Relaxed point defects in ZrNiGe (F-43m)

Each is one defect in a periodic cell, named by the atoms that it adds and removes. Nearby atoms may have rearranged, and its site needn't be the most stable one. Unless it was free, the lattice is the bulk crystal's, which may come from another functional.

Ni in place of one Zr atom (Ge16Ni17Zr15, charge -3, atomic moments summing to 0.9 μB), loosely relaxed in r2SCAN:
48
Lattice="-5.8565 5.8565 -5.8565 5.8565 5.8565 -5.8565 -5.8565 -5.8565 -5.8565" pbc="T T T"
Ge -5.851 5.86 -14.716
Zr -5.855 2.952 -14.641
Ni -4.386 4.39 -13.166
Ni -1.476 7.29 -13.185
Ge -2.934 0.035 -11.717
Ge -0.002 2.846 -11.711
Zr -8.805 2.902 -11.718
Ge -5.856 2.926 -11.708
Zr -2.91 2.936 -11.713
Ge -2.93 5.866 -11.71
Ni -1.472 -1.472 -10.215
Ni -10.23 1.473 -10.241
Ni -4.4 1.476 -10.236
Ni -1.469 4.403 -10.247
Ni 1.475 7.317 -10.235
Zr -5.849 -2.933 -8.765
Zr -8.802 -0.009 -8.81
Ge -5.856 0 -8.786
Zr -2.907 -0.002 -8.783
Zr -5.888 2.949 -8.763
Ge -2.94 2.933 -8.779
Zr -0.011 2.907 -8.808
Ge 2.903 2.905 -8.802
Zr 2.95 5.831 -8.76
Ge -5.85 5.855 -8.76
Zr -2.93 5.859 -8.766
Ge 0 5.857 -8.781
Ni -7.338 -4.368 -7.343
Ni -4.386 -1.454 -7.324
Ni -1.468 1.467 -7.312
Ni -4.37 4.373 -7.345
Ni 1.427 4.383 -7.331
Ni -1.452 7.323 -7.327
Ni 5.102 5.116 -6.563
Zr -5.857 -0.007 -5.857
Ge -2.93 0.002 -5.85
Zr 0.003 0.004 -5.86
Ge -5.819 2.931 -5.869
Zr -2.919 2.948 -5.856
Ge 0.007 2.933 -5.855
Zr 2.964 2.965 -5.882
Ge -3.02 5.853 -5.856
Zr -0.01 5.855 -5.86
Ni -1.471 -1.466 -4.419
Ni 1.48 1.479 -4.4
Ni -1.449 4.386 -4.392
Ge -2.923 2.915 -2.922
Ge 2.936 2.936 -2.942

Ni in place of one Ge atom (Ge15Ni17Zr16, charge +2, atomic moments summing to 1.6 μB), relaxed in r2SCAN:
48
Lattice="-5.8565 5.8565 -5.8565 5.8565 5.8565 -5.8565 -5.8565 -5.8565 -5.8565" pbc="T T T"
Ge -8.782 2.927 -14.638
Ni -4.392 4.392 -13.187
Zr -11.697 0.007 -11.708
Ge -8.763 0.001 -11.713
Zr -8.779 2.931 -11.694
Ge -5.86 2.903 -11.719
Zr -2.93 2.929 -11.717
Ge -0.016 2.948 -11.716
Ge -2.949 5.859 -11.717
Zr -2.92 8.781 -11.701
Ge -0.002 8.809 -11.709
Ni -4.384 1.455 -10.262
Ni -1.476 4.398 -10.262
Ni 1.439 1.47 -10.238
Ni -7.284 4.395 -10.246
Zr -8.783 0.002 -8.785
Ge -5.861 -0.004 -8.82
Zr -2.93 -0.002 -8.784
Ge -0.017 -0.003 -8.77
Ni -8.763 2.919 -8.812
Zr -5.806 2.934 -8.788
Ge -2.924 2.928 -8.787
Zr -0.058 2.92 -8.791
Zr -2.929 5.857 -8.788
Ge -0.013 5.856 -8.818
Zr -0.002 8.783 -8.787
Ni -4.391 -1.47 -7.318
Ni -7.292 1.47 -7.326
Ni -1.477 1.456 -7.318
Ni -4.382 4.398 -7.318
Ni 1.451 4.373 -7.341
Ni -1.465 7.32 -7.32
Zr -5.872 0.007 -5.875
Ge -2.947 -0.001 -5.856
Zr -0.008 -0.009 -5.857
Zr -2.93 2.925 -5.86
Ge -0.013 2.9 -5.857
Zr 0.027 5.836 -5.882
Ge 2.949 5.853 -5.863
Ni -4.397 1.46 -4.396
Ni 1.462 1.465 -4.398
Ni -1.462 4.391 -4.399
Ni 4.392 4.391 -4.395
Zr -2.916 0.005 -2.933
Ge 0 0.007 -2.912
Ge -2.926 2.928 -2.934
Zr 0.002 2.927 -2.929
Ni -1.464 1.466 -1.469

Ni in place of one Ge atom (Ge15Ni17Zr16, charge +1, atomic moments summing to 2.3 μB), loosely relaxed in r2SCAN:
48
Lattice="-5.8565 5.8565 -5.8565 5.8565 5.8565 -5.8565 -5.8565 -5.8565 -5.8565" pbc="T T T"
Ge -5.852 5.853 -14.64
Ni -4.383 4.403 -13.19
Zr -5.86 0.003 -11.709
Ge -2.923 0.001 -11.707
Zr -8.788 2.915 -11.712
Ge -5.84 2.915 -11.723
Zr -2.925 2.927 -11.72
Ge -2.938 5.861 -11.715
Zr -0.011 5.862 -11.72
Ni -4.385 1.465 -10.253
Ni -7.29 4.385 -10.272
Ni -1.462 4.393 -10.257
Ni -7.329 -1.453 -10.243
Ni -1.46 10.246 -10.249
Zr -8.792 0.048 -8.8
Ge -5.848 0.004 -8.804
Zr -2.925 0.003 -8.788
Zr -5.83 2.932 -8.791
Ge -2.922 2.928 -8.787
Zr 0.002 2.924 -8.786
Ni 2.894 2.929 -8.8
Zr -2.926 5.85 -8.785
Zr 2.924 5.806 -8.778
Ge -5.848 5.851 -8.779
Ge 0.006 5.855 -8.799
Zr 0.014 8.783 -8.787
Ni -4.395 -1.464 -7.328
Ni -7.294 1.473 -7.304
Ni -1.462 1.46 -7.324
Ni -4.386 4.387 -7.328
Ni 1.432 4.396 -7.287
Ni -1.461 7.321 -7.329
Ge -5.858 -2.923 -5.871
Ge -2.938 -0.007 -5.861
Zr -0.007 -0.005 -5.862
Ge -5.842 2.941 -5.851
Zr -2.925 2.928 -5.859
Ge -2.923 5.851 -5.869
Ge -0.003 2.916 -5.845
Zr 2.919 2.938 -5.844
Ni -4.429 -4.403 -4.431
Ni -4.385 1.451 -4.391
Ni 1.459 1.46 -4.39
Ge -2.93 2.928 -2.931
Zr -0.01 2.929 -2.93
Ge 2.927 2.928 -2.93
Ni -1.474 1.45 -1.482
Zr -0.008 -0.007 -0.018

One interstitial Zr atom (Ge36Ni36Zr37, charge +4), relaxed in r2SCAN:
109
Lattice="0 -5.8565 11.713 11.713 0 5.8565 -5.8565 11.713 0" pbc="T T T"
Ge -2.935 5.851 0.041
Ni 1.464 1.462 1.452
Ni -1.467 4.39 1.463
Ge 0.007 -0.003 2.875
Zr 2.948 0 2.905
Zr -0.001 2.918 2.891
Ge 2.919 2.923 2.929
Zr 2.905 5.849 2.935
Zr -2.926 5.871 2.926
Ge -0.012 5.853 2.944
Ge -2.913 8.775 2.925
Zr 0.003 8.786 2.946
Ge 0.003 11.706 2.934
Ni 1.511 -1.502 4.348
Ni -1.462 1.466 4.426
Ni 4.389 1.457 4.395
Ni 1.46 4.391 4.395
Ni -1.459 7.323 4.401
Ni 4.382 7.313 4.392
Ni 1.468 10.247 4.397
Zr 0.141 -0.135 5.72
Ge 8.791 -0.008 5.842
Ge 0.062 3.005 5.786
Ge 5.857 8.779 5.847
Ge 2.979 0.001 5.854
Zr 5.876 -0.002 5.858
Zr 2.957 2.918 5.864
Ge 5.853 2.912 5.866
Zr 8.788 2.907 5.854
Ge -2.929 5.903 5.858
Zr 0.002 5.896 5.871
Ge 2.918 5.855 5.863
Zr 5.833 5.855 5.87
Zr -2.904 8.789 5.86
Ge 0.007 8.8 5.865
Zr 2.932 8.782 5.858
Ni 4.402 -1.452 7.328
Zr -1.462 1.461 7.318
Ni 1.425 1.465 7.322
Ni 7.33 1.462 7.323
Ni -1.464 4.366 7.324
Ni 4.382 4.391 7.323
Ni -4.388 7.326 7.318
Ni 1.466 7.335 7.329
Ni 7.323 7.319 7.311
Ni 4.4 10.25 7.311
Zr 8.802 0.001 8.75
Ge 8.785 2.927 8.741
Zr -0.002 -2.964 8.777
Ge 2.93 -2.911 8.783
Zr 5.866 -2.906 8.795
Zr 2.963 0.01 8.781
Ge 5.872 0.01 8.789
Ge 2.967 2.934 8.789
Zr 5.854 2.928 8.771
Ge -3.001 3.001 8.848
Zr -2.918 5.896 8.784
Ge -0.001 5.915 8.79
Zr 2.942 5.881 8.787
Ge 5.845 5.866 8.773
Ge 2.934 8.792 8.786
Zr 5.861 8.771 8.762
Ge 0.064 -0.071 8.855
Zr 0.129 3.07 8.92
Ni -1.467 1.463 10.211
Ni -4.391 4.393 10.245
Ni 7.281 4.434 10.209
Ni 4.398 7.332 10.25
Ni 1.464 -1.462 10.25
Ni 7.32 -1.458 10.252
Ni 4.389 1.469 10.254
Ni 1.5 4.441 10.292
Ni -1.463 7.338 10.25
Ge 8.714 -0.071 11.645
Zr 8.654 3.066 11.583
Zr 8.788 -2.961 11.72
Ge -0.005 -2.931 11.696
Zr 2.924 -2.926 11.711
Ge 5.854 -2.922 11.72
Zr -0.009 0.004 11.748
Ge 2.909 0.003 11.715
Zr 5.818 0.002 11.725
Zr -2.918 2.921 11.74
Zr 2.924 2.928 11.734
Ge 5.81 2.926 11.712
Ge -2.924 5.856 11.705
Zr 0 5.88 11.731
Ge 2.935 5.861 11.728
Zr 5.843 5.86 11.714
Ge 5.86 8.745 11.708
Ge -0.005 2.93 11.762
Ni 7.32 -4.389 13.188
Ni 4.378 -1.463 13.179
Ni 10.251 -1.429 13.177
Ni 1.452 1.461 13.185
Ni 7.355 1.463 13.177
Ni -1.458 4.392 13.174
Ni 4.393 4.385 13.181
Ge 8.78 -2.978 14.639
Zr 5.834 -2.947 14.643
Ge 5.801 -0.009 14.644
Ge 2.912 2.92 14.648
Zr 5.82 2.913 14.64
Zr 2.928 5.839 14.643
Ge 5.858 5.84 14.631
Zr 8.648 -0.139 14.777
Ni 10.253 -4.399 16.095
Ni 7.275 -1.508 16.147
Zr 5.864 5.849 17.547

One interstitial Ni atom (Ge36Ni37Zr36, charge +2, atomic moments summing to 1.9 μB), relaxed in r2SCAN:
109
Lattice="0 -5.8565 11.713 11.713 0 5.8565 -5.8565 11.713 0" pbc="T T T"
Ni 1.462 1.464 1.464
Ni -1.466 4.392 1.464
Ge 0.004 -0.005 2.909
Zr 2.94 -0.003 2.917
Zr 0.003 2.928 2.924
Ge 2.924 2.925 2.928
Zr -2.927 5.864 2.923
Ge -0.005 5.855 2.928
Zr 2.924 5.858 2.928
Ge -2.919 8.776 2.918
Zr 0.002 8.782 2.935
Ge 0.002 11.709 2.931
Ni 1.495 -1.491 4.362
Ni -1.464 1.465 4.438
Ni 4.386 1.459 4.397
Ni 1.466 4.397 4.388
Ni -1.461 7.315 4.398
Ni 4.392 7.32 4.39
Ni 1.466 10.248 4.395
Zr 0.075 -0.073 5.783
Ge 0.016 2.946 5.839
Ge 2.944 -0.004 5.852
Zr 5.863 -0.002 5.859
Ge 8.785 -0.003 5.855
Zr 2.93 2.927 5.855
Ge 5.845 2.917 5.865
Zr 8.785 2.917 5.861
Ge -2.933 5.871 5.853
Zr 0.005 5.86 5.858
Ge 2.924 5.855 5.858
Zr 5.844 5.854 5.865
Ge 8.777 5.85 5.87
Zr -2.915 8.782 5.857
Ge 0.001 8.786 5.858
Zr 2.93 8.784 5.859
Ge 5.856 8.783 5.853
Ni 4.39 -1.457 7.323
Ni -1.461 1.464 7.326
Ni 1.416 1.465 7.323
Ni 7.325 1.462 7.328
Ni -1.464 4.347 7.322
Ni 4.38 4.39 7.324
Ni -4.39 7.324 7.32
Ni 1.461 7.322 7.323
Ni 7.323 7.319 7.31
Ni 4.395 10.253 7.321
Zr 0.005 -2.932 8.787
Ge 2.928 -2.926 8.783
Zr 5.857 -2.922 8.786
Ge 0.018 -0.018 8.803
Zr 2.933 -0.001 8.788
Ge 5.854 0.003 8.785
Zr 8.786 -0.005 8.783
Ge -2.948 2.945 8.801
Ge 2.94 2.935 8.791
Zr 5.851 2.927 8.778
Ge 8.78 2.931 8.768
Zr -2.927 5.862 8.788
Ge 0.003 5.875 8.79
Zr 2.937 5.871 8.789
Ge 5.848 5.863 8.779
Ge 2.928 8.787 8.786
Zr 5.86 8.778 8.772
Zr 0.076 3.004 8.862
Ni 7.316 -1.465 10.248
Ni -1.465 1.464 10.2
Ni 7.293 4.421 10.222
Ni -1.463 7.322 10.247
Ni 1.469 -1.467 10.255
Ni 4.39 1.467 10.251
Ni -4.395 4.399 10.251
Ni 1.494 4.426 10.281
Ni 4.394 7.334 10.254
Zr 8.713 2.999 11.641
Ge -0.003 -2.929 11.711
Zr 2.932 -2.93 11.716
Ge 5.855 -2.927 11.716
Zr 8.785 -2.927 11.716
Zr 0.002 -0.003 11.717
Ge 2.924 0.001 11.714
Zr 5.852 -0.003 11.713
Ge 8.766 -0.018 11.696
Zr -2.927 2.93 11.714
Ge 0.001 2.932 11.73
Zr 2.932 2.929 11.726
Ge 5.838 2.932 11.708
Zr -5.855 5.858 11.709
Ge -2.927 5.856 11.711
Zr 0.005 5.869 11.724
Ge 2.935 5.866 11.724
Zr 5.85 5.863 11.715
Ge 5.861 8.772 11.708
Ni 7.326 -4.385 13.185
Ni 4.392 -1.46 13.179
Ni 10.252 -1.415 13.179
Ni 1.458 1.464 13.176
Ni 7.365 1.463 13.177
Ni -1.457 4.39 13.171
Ni 4.399 4.39 13.182
Zr 5.846 -2.94 14.645
Ge 8.779 -2.945 14.645
Ge 5.834 -0.007 14.646
Ge 2.925 2.927 14.644
Zr 5.855 2.927 14.645
Zr 2.932 5.851 14.644
Ge 5.856 5.856 14.638
Zr 8.71 -0.075 14.714
Ni 10.251 -4.389 16.101
Ni 7.289 -1.493 16.135

Ge in place of one Ni atom (Ge37Ni35Zr36, charge +4), relaxed in r2SCAN:
108
Lattice="0 -5.8565 11.713 11.713 0 5.8565 -5.8565 11.713 0" pbc="T T T"
Ge 1.467 1.464 1.461
Ni -1.452 4.378 1.451
Zr -2.927 5.843 2.924
Ge -0.002 5.889 2.927
Ge -2.928 8.752 2.921
Zr 0.004 8.797 2.931
Ge -0.1 -0.095 3.018
Zr 3.02 -0.091 3.017
Zr -0.092 3.019 3.023
Ge 3.017 3.02 3.018
Ni 1.454 -1.453 4.376
Ni -1.457 1.45 4.38
Ni 4.378 1.477 4.38
Ni 1.473 4.384 4.382
Ni -1.462 7.322 4.382
Ni 4.394 7.326 4.393
Ni 1.464 10.259 4.393
Ge -2.926 5.851 5.834
Zr -2.923 8.782 5.842
Zr 0.002 0 5.894
Ge 2.921 -0.002 5.886
Zr 5.845 -0.004 5.858
Ge 8.75 -0.003 5.853
Ge -0.004 2.926 5.888
Zr 2.922 2.926 5.899
Ge 5.838 2.929 5.857
Zr 8.744 2.918 5.859
Zr 5.856 5.847 5.857
Zr 0.004 5.86 5.856
Ge 2.93 5.856 5.858
Ge 5.853 8.749 5.85
Ge -0.004 8.786 5.852
Zr 2.924 8.781 5.858
Ni 4.383 -1.465 7.319
Ni 1.462 1.461 7.334
Ni 7.303 1.461 7.319
Ni -1.462 4.391 7.311
Ni 4.387 4.389 7.321
Ni -4.387 7.322 7.302
Ni 1.462 7.323 7.316
Ni 7.325 7.308 7.317
Ni 4.402 10.259 7.329
Zr 0.009 -2.935 8.743
Ge 2.928 -2.929 8.749
Zr -2.926 5.854 8.737
Ge -0.008 -0.001 8.798
Zr 2.926 -0.001 8.796
Ge 5.833 -0.006 8.787
Zr 8.739 -0.004 8.782
Ge -2.924 2.925 8.78
Zr 0.001 2.931 8.794
Ge 2.923 2.929 8.801
Zr 5.841 2.923 8.79
Ge 8.748 2.921 8.782
Ge 5.853 5.837 8.778
Ge 0.002 5.852 8.78
Zr 2.928 5.856 8.781
Zr 5.86 8.74 8.777
Zr 0.002 8.78 8.778
Ge 2.924 8.78 8.786
Ni 7.313 -1.467 10.25
Ni 7.323 4.385 10.241
Ni 4.397 7.317 10.241
Ni 1.453 -1.475 10.263
Ni -1.465 1.464 10.251
Ni 4.386 1.462 10.256
Ni -4.38 4.404 10.257
Ni 1.469 4.398 10.25
Ni -1.473 7.31 10.255
Ge -0.091 -2.84 11.621
Zr 3.026 -2.836 11.619
Ge -2.835 5.764 11.614
Ge 5.889 -2.928 11.711
Zr 8.797 -2.93 11.708
Zr 0.006 0.04 11.719
Ge 2.927 0.033 11.716
Zr 5.859 0.004 11.716
Ge 8.781 -0.008 11.712
Zr -2.928 2.887 11.713
Ge 0.001 2.944 11.71
Zr 2.936 2.943 11.717
Ge 5.855 2.927 11.71
Zr 8.781 2.923 11.712
Zr 5.863 5.849 11.697
Zr 0.046 5.862 11.713
Ge 2.946 5.859 11.709
Ge 5.855 8.781 11.695
Ni 7.337 -4.389 13.179
Ni 4.383 -1.472 13.189
Ni 10.254 -1.464 13.177
Ni 1.464 1.481 13.18
Ni 7.32 1.465 13.176
Ni -1.474 4.408 13.165
Ni 4.401 4.399 13.178
Zr 5.898 -2.93 14.637
Ge 8.799 -2.922 14.639
Zr 2.93 0.045 14.642
Ge 5.857 0 14.645
Zr 8.782 0.002 14.635
Ge 2.932 2.948 14.644
Zr 5.862 2.925 14.636
Ge 0.031 5.861 14.64
Zr 2.942 5.858 14.64
Ge 5.86 5.855 14.605
Ni 10.265 -4.382 16.117
Ni 7.321 -1.467 16.105
Zr 5.77 5.761 17.479
Ge 8.783 -0.016 17.56

One interstitial Ni atom (Ge36Ni37Zr36, charge +3, atomic moments summing to 2.5 μB), relaxed in r2SCAN:
109
Lattice="0 -5.8565 11.713 11.713 0 5.8565 -5.8565 11.713 0" pbc="T T T"
Ni 1.462 1.464 1.462
Ni -1.466 4.391 1.461
Ge 0.005 -0.002 2.906
Zr 2.94 -0.005 2.914
Zr 0.003 2.926 2.923
Ge 2.924 2.928 2.926
Zr -2.925 5.863 2.92
Ge -0.005 5.858 2.927
Zr 2.923 5.855 2.927
Ge -2.917 8.779 2.915
Zr 0.003 8.781 2.933
Ge 0.002 11.711 2.93
Ni 1.496 -1.493 4.36
Ni -1.464 1.464 4.438
Ni 4.385 1.457 4.396
Ni 1.466 4.396 4.386
Ni -1.459 7.314 4.397
Ni 4.392 7.319 4.387
Ni 1.466 10.247 4.393
Zr 0.077 -0.076 5.78
Ge 0.014 2.948 5.839
Ge 2.945 0 5.85
Zr 5.864 -0.004 5.857
Ge 8.786 0 5.852
Zr 2.929 2.926 5.854
Ge 5.845 2.92 5.863
Zr 8.784 2.914 5.858
Ge -2.933 5.874 5.851
Zr 0.006 5.857 5.857
Ge 2.925 5.858 5.856
Zr 5.844 5.851 5.862
Ge 8.779 5.853 5.867
Zr -2.914 8.78 5.854
Ge 0.002 8.789 5.857
Zr 2.931 8.781 5.855
Ge 5.856 8.785 5.85
Ni 4.391 -1.457 7.321
Ni -1.462 1.46 7.326
Ni 1.415 1.465 7.321
Ni 7.326 1.461 7.326
Ni -1.464 4.344 7.321
Ni 4.38 4.39 7.322
Ni -4.389 7.323 7.318
Ni 1.461 7.323 7.322
Ni 7.325 7.318 7.307
Ni 4.396 10.252 7.319
Zr 0.005 -2.938 8.785
Ge 2.929 -2.923 8.78
Zr 5.859 -2.922 8.784
Ge 0.016 -0.013 8.8
Zr 2.935 -0.001 8.785
Ge 5.856 0.008 8.783
Zr 8.789 -0.006 8.778
Ge -2.944 2.948 8.797
Ge 2.942 2.936 8.789
Zr 5.852 2.925 8.776
Ge 8.781 2.934 8.765
Zr -2.927 5.859 8.785
Ge 0.003 5.879 8.788
Zr 2.937 5.869 8.786
Ge 5.849 5.865 8.776
Ge 2.932 8.791 8.784
Zr 5.862 8.775 8.77
Zr 0.078 3.003 8.86
Ni 7.318 -1.465 10.246
Ni -1.465 1.463 10.195
Ni 4.391 1.467 10.249
Ni -4.395 4.398 10.249
Ni 7.293 4.421 10.219
Ni -1.464 7.323 10.245
Ni 1.468 -1.468 10.252
Ni 1.494 4.426 10.28
Ni 4.396 7.333 10.252
Zr 8.712 2.997 11.637
Ge -0.004 -2.926 11.708
Zr 2.93 -2.931 11.713
Ge 5.856 -2.923 11.715
Zr 8.786 -2.934 11.714
Zr -0.001 -0.004 11.717
Ge 2.923 0.006 11.712
Zr 5.85 -0.004 11.712
Ge 8.771 -0.012 11.696
Zr -2.927 2.928 11.71
Ge 0.001 2.934 11.728
Zr 2.932 2.926 11.723
Ge 5.839 2.933 11.707
Zr -5.855 5.855 11.706
Ge -2.926 5.859 11.709
Zr 0.003 5.867 11.722
Ge 2.937 5.868 11.723
Zr 5.851 5.859 11.713
Ge 5.863 8.773 11.705
Ni 7.325 -4.386 13.182
Ni 4.391 -1.461 13.177
Ni 10.252 -1.416 13.178
Ni 1.457 1.464 13.174
Ni 7.367 1.463 13.175
Ni -1.457 4.389 13.168
Ni 4.4 4.388 13.179
Zr 5.845 -2.942 14.643
Ge 8.779 -2.944 14.643
Ge 5.834 -0.004 14.644
Ge 2.926 2.928 14.642
Zr 5.856 2.924 14.643
Zr 2.932 5.847 14.642
Ge 5.856 5.858 14.635
Zr 8.708 -0.079 14.714
Ni 10.25 -4.391 16.098
Ni 7.288 -1.496 16.133

One interstitial Ni atom (Ge36Ni37Zr36, charge +4), relaxed in r2SCAN:
109
Lattice="0 -5.8565 11.713 11.713 0 5.8565 -5.8565 11.713 0" pbc="T T T"
Ni 1.462 1.462 1.462
Ni -1.467 4.392 1.462
Ge 0.012 -0.008 2.907
Zr 2.942 -0.005 2.914
Zr 0.002 2.926 2.916
Ge 2.926 2.929 2.928
Zr -2.928 5.863 2.922
Ge -0.006 5.857 2.929
Zr 2.918 5.856 2.928
Ge -2.917 8.778 2.919
Zr 0 8.778 2.939
Ge 0.006 11.71 2.932
Ni 1.496 -1.492 4.361
Ni 4.387 1.456 4.397
Ni 1.461 4.393 4.391
Ni -1.462 7.311 4.401
Ni 4.389 7.318 4.39
Ni 1.466 10.247 4.397
Ni -1.463 1.465 4.455
Zr 0.083 -0.074 5.777
Ge 2.947 -0.005 5.846
Ge 0.027 2.957 5.826
Ge -2.937 5.869 5.846
Ge -5.845 8.776 5.845
Zr 5.868 -0.004 5.861
Ge 8.786 -0.001 5.855
Zr 2.938 2.926 5.852
Ge 5.849 2.921 5.865
Zr 8.786 2.913 5.86
Ge 8.774 5.848 5.869
Zr 0.007 5.862 5.858
Ge 2.923 5.856 5.859
Zr 5.84 5.852 5.865
Zr -2.911 8.781 5.857
Ge 0.002 8.789 5.858
Zr 2.93 8.781 5.861
Ge 5.856 8.788 5.853
Ni 4.391 -1.456 7.324
Ni -1.455 1.464 7.324
Ni 1.403 1.465 7.321
Ni 7.329 1.462 7.329
Ni -1.463 4.315 7.321
Ni 4.379 4.389 7.326
Ni -4.389 7.323 7.317
Ni 1.457 7.32 7.326
Ni 7.323 7.318 7.309
Ni 4.395 10.255 7.321
Zr 0.008 -2.937 8.787
Ge 2.93 -2.923 8.784
Zr 5.857 -2.922 8.785
Ge 0.031 -0.017 8.818
Zr 2.94 -0.004 8.788
Ge 5.857 0.006 8.786
Zr 8.786 -0.01 8.78
Ge 2.946 2.944 8.795
Zr 5.852 2.924 8.773
Ge 8.779 2.938 8.766
Ge -2.958 2.959 8.808
Zr -2.927 5.864 8.787
Ge 0.007 5.874 8.795
Zr 2.938 5.873 8.79
Ge 5.849 5.864 8.78
Ge 2.928 8.79 8.787
Zr 5.857 8.775 8.77
Zr 0.085 3.004 8.871
Ni -1.468 1.467 10.183
Ni -4.394 4.398 10.246
Ni 7.293 4.418 10.223
Ni -1.462 7.32 10.244
Ni 1.467 -1.464 10.253
Ni 7.317 -1.464 10.251
Ni 4.389 1.468 10.251
Ni 1.494 4.424 10.283
Ni 4.397 7.335 10.256
Zr 8.7 2.99 11.635
Ge -0.001 -2.927 11.711
Zr 2.934 -2.933 11.715
Ge 5.856 -2.925 11.715
Zr 8.787 -2.929 11.717
Zr 0 -0.005 11.722
Ge 2.924 0.003 11.715
Zr 5.846 -0.007 11.712
Ge 8.757 -0.02 11.686
Zr -2.931 2.929 11.719
Ge 0.004 2.941 11.735
Zr 2.93 2.925 11.73
Ge 5.831 2.94 11.704
Zr -5.856 5.858 11.704
Ge -2.925 5.857 11.711
Zr 0.006 5.871 11.727
Ge 2.934 5.871 11.724
Zr 5.848 5.861 11.716
Ni 7.329 -4.384 13.187
Ni 4.39 -1.46 13.179
Ni 10.256 -1.386 13.182
Ni 1.453 1.464 13.176
Ni 7.371 1.462 13.177
Ni -1.456 4.387 13.17
Ni 4.398 4.389 13.18
Zr 5.845 -2.944 14.642
Ge 8.775 -2.939 14.65
Ge 2.922 2.93 14.646
Zr 5.845 2.924 14.644
Zr 2.933 5.847 14.645
Ge 5.856 5.858 14.639
Zr 8.7 -0.071 14.718
Ge 5.831 -0.009 14.652
Ni 10.251 -4.386 16.097
Ni 7.29 -1.493 16.133

One interstitial Ni atom (Ge36Ni37Zr36, charge +5, atomic moments summing to 1.1 μB), relaxed in r2SCAN:
109
Lattice="0 -5.8565 11.713 11.713 0 5.8565 -5.8565 11.713 0" pbc="T T T"
Ni 1.46 1.463 1.46
Ni -1.467 4.389 1.461
Ge 0.008 -0.002 2.903
Zr 2.941 -0.007 2.912
Ge 5.86 0 2.93
Zr 0.001 2.924 2.921
Ge 2.923 2.93 2.927
Zr -2.926 5.86 2.919
Ge -0.006 5.86 2.929
Zr 2.918 5.852 2.926
Ge -2.916 8.781 2.914
Zr 0.001 8.776 2.936
Ni 1.498 -1.495 4.358
Ni -1.463 1.463 4.449
Ni 4.384 1.455 4.397
Ni 1.462 4.392 4.39
Ni -1.461 7.31 4.399
Ni 4.391 7.317 4.385
Ni 1.467 10.244 4.394
Zr 0.087 -0.073 5.772
Ge 2.949 -0.001 5.847
Ge 0.018 2.952 5.833
Ge -2.932 5.873 5.847
Ge -5.845 8.778 5.843
Ge 5.855 8.788 5.849
Zr 5.866 -0.009 5.858
Ge 8.787 0.003 5.851
Zr 2.931 2.924 5.854
Ge 5.846 2.922 5.863
Zr 8.785 2.91 5.858
Zr 5.842 5.848 5.862
Zr 0.006 5.856 5.858
Ge 2.923 5.86 5.857
Ge 8.776 5.853 5.87
Zr -2.91 8.778 5.855
Ge 0.004 8.792 5.858
Zr 2.931 8.776 5.856
Ni 4.392 -1.458 7.323
Ni -1.461 1.456 7.322
Ni 1.408 1.465 7.319
Ni 7.328 1.458 7.326
Ni -1.465 4.325 7.321
Ni 4.38 4.389 7.322
Ni -4.388 7.321 7.316
Ni 1.459 7.321 7.325
Ni 7.325 7.316 7.306
Ni 4.398 10.251 7.318
Zr 0.008 -2.942 8.783
Ge 2.932 -2.919 8.782
Zr 5.859 -2.924 8.785
Ge 0.021 -0.008 8.807
Zr 2.939 -0.002 8.782
Ge 5.86 0.012 8.785
Zr 8.791 -0.01 8.774
Ge 2.945 2.943 8.793
Zr 5.852 2.921 8.773
Ge 8.78 2.939 8.763
Ge -2.946 2.953 8.799
Zr -2.924 5.858 8.784
Ge 0.006 5.879 8.79
Zr 2.938 5.869 8.786
Ge 5.848 5.868 8.775
Ge 2.932 8.795 8.784
Zr 5.863 8.772 8.767
Zr 0.083 3.001 8.867
Ni 7.32 -1.463 10.249
Ni -1.465 1.464 10.188
Ni 4.389 1.467 10.249
Ni -4.394 4.396 10.245
Ni 7.292 4.42 10.218
Ni -1.463 7.322 10.243
Ni 1.466 -1.464 10.25
Ni 1.495 4.426 10.282
Ni 4.398 7.333 10.254
Zr 8.702 2.99 11.631
Ge -0.004 -2.922 11.709
Zr 2.929 -2.933 11.712
Ge 5.857 -2.919 11.717
Zr 8.786 -2.937 11.715
Zr -0.005 -0.007 11.721
Ge 2.922 0.01 11.714
Zr 5.843 -0.008 11.714
Ge 8.768 -0.01 11.689
Zr -2.927 2.925 11.711
Ge 0.003 2.941 11.734
Zr 2.928 2.921 11.724
Ge 5.835 2.938 11.704
Ge -2.925 5.861 11.71
Zr 0.002 5.867 11.724
Ge 2.937 5.873 11.724
Zr 5.849 5.856 11.713
Ni 7.326 -4.387 13.184
Ni 4.388 -1.462 13.178
Ni 10.254 -1.397 13.181
Ni 1.453 1.462 13.175
Ni 7.371 1.462 13.174
Ni -1.458 4.387 13.168
Ni 4.399 4.386 13.178
Zr 5.842 -2.947 14.643
Ge 8.776 -2.938 14.647
Ge 5.83 -0.004 14.647
Ge 2.924 2.931 14.643
Zr 5.853 2.919 14.64
Zr 2.931 5.841 14.641
Ge 5.857 5.86 14.635
Zr 8.699 -0.075 14.722
Ni 10.251 -4.391 16.094
Ni 7.287 -1.5 16.133
Zr 5.859 5.852 17.559
